Relaxed point defects in Al2Se3 (Cc)

Each is one defect in a periodic cell, named by the atoms that it adds and removes. Nearby atoms may have rearranged, and its site needn't be the most stable one. Unless it was free, the lattice is the bulk crystal's, which may come from another functional.

Al in place of one Se atom (Al21Se29, charge +4, atomic moments summing to 0.4 μB), relaxed in r2SCAN:
50
Lattice="-7.9985 0 -6.3372 5.9103 -10.1704 0.0059 -9.7324 -3.3901 6.3196" pbc="T T T"
Al -3.898 -10.683 -3.132
Al -7.803 -4.056 -3.081
Se -1.813 -9.722 -2.748
Se 1.859 -9.65 -2.575
Se -9.826 -2.867 -2.474
Se -5.945 -9.599 -2.432
Se -7.849 -6.3 -2.418
Se -3.94 -6.173 -2.41
Se -0.056 -6.135 -2.362
Se -5.846 -2.757 -2.339
Se -1.668 -2.617 -2.287
Al -1.991 -7.55 -2.151
Al -3.711 -3.796 -1.8
Al -0.469 -0.933 -0.657
Al -9.283 -9.055 -0.265
Al 1.892 -9.603 -0.141
Al -15.708 -6.257 -0.111
Al -11.753 -6.289 -0.132
Al -9.852 -2.766 -0.059
Al -5.809 -9.821 -0.028
Al -4.077 -6.211 0.005
Al 0.131 -6.147 0.063
Al -6.049 -2.802 0.097
Se -16.162 -4.066 0.432
Se -11.941 -3.933 0.507
Se -1.984 -7.342 0.614
Se -3.944 -3.914 0.639
Se -7.954 -10.803 0.674
Se -0.179 -10.6 0.658
Se -5.996 -7.451 0.675
Se -7.968 -4.077 0.735
Se -3.907 -10.776 0.832
Se -0.016 -3.907 0.828
Se -2.319 -0.758 0.816
Se 1.98 -7.44 0.927
Se -13.738 -7.293 0.859
Se -10.012 -7.349 1.007
Al -11.746 -3.939 2.893
Al 0.124 -10.861 3.061
Al -7.849 -10.71 3.108
Al -5.792 -7.425 3.069
Al -1.782 -7.281 3.115
Al -7.785 -3.865 3.187
Se -3.973 -12.933 3.845
Se -7.764 -6.292 3.783
Se -3.836 -6.192 3.774
Se -5.759 -2.883 3.784
Se -5.736 -9.727 3.864
Se -1.866 -9.603 3.855
Al -6.774 -9.06 5.905

Al in place of one Se atom (Al21Se29, charge -2, atomic moments summing to 0.3 μB), loosely relaxed in r2SCAN:
50
Lattice="-7.9985 0 -6.3372 5.9103 -10.1704 0.0059 -9.7324 -3.3901 6.3196" pbc="T T T"
Al -2.078 -7.402 -3.278
Al -3.992 -10.602 -3.157
Al -7.975 -4.038 -3.248
Al -3.975 -3.842 -3.135
Se -5.989 -9.502 -2.491
Se -4.072 -6.186 -2.489
Se -0.135 -6.223 -2.463
Se -9.931 -2.803 -2.5
Se 1.926 -9.652 -2.411
Se -2.06 -9.555 -2.411
Se -2.019 -2.859 -2.38
Se -6.043 -2.792 -2.419
Se -8.034 -6.161 -2.344
Al -9.842 -9.693 -0.122
Al -0.008 -6.326 -0.081
Al -15.797 -6.067 -0.079
Al -4.05 -6.124 -0.05
Al -11.861 -13.021 0.036
Al -6.049 -9.96 0.045
Al 1.956 -9.536 -0.035
Al -11.765 -6.364 0.003
Al -5.912 -2.906 0.028
Al -9.87 -2.7 -0.044
Al -8.081 -11.338 0.429
Se -12.094 -10.69 0.63
Se -3.879 -10.712 0.705
Se -0.048 -10.737 0.68
Se -5.949 -7.422 0.658
Se -13.885 -7.318 0.743
Se -2.077 -7.298 0.707
Se -11.818 -3.996 0.689
Se -7.952 -3.995 0.742
Se -0.018 -3.953 0.659
Se -2.038 -0.649 0.735
Se -9.918 -7.487 0.753
Se -4.015 -3.965 0.811
Se -15.833 -3.915 0.801
Se 1.82 -7.395 0.854
Al -7.811 -10.696 2.83
Al 0.029 -10.689 3.126
Al -5.887 -7.5 3.063
Al -1.929 -7.215 3.14
Al -11.791 -4.067 3.142
Al -7.783 -3.81 3.183
Se -2.027 -9.543 3.696
Se -7.823 -6.159 3.835
Se -3.946 -12.961 3.91
Se -3.989 -6.193 3.904
Se -6.047 -9.575 4.02
Se -5.895 -2.704 3.982
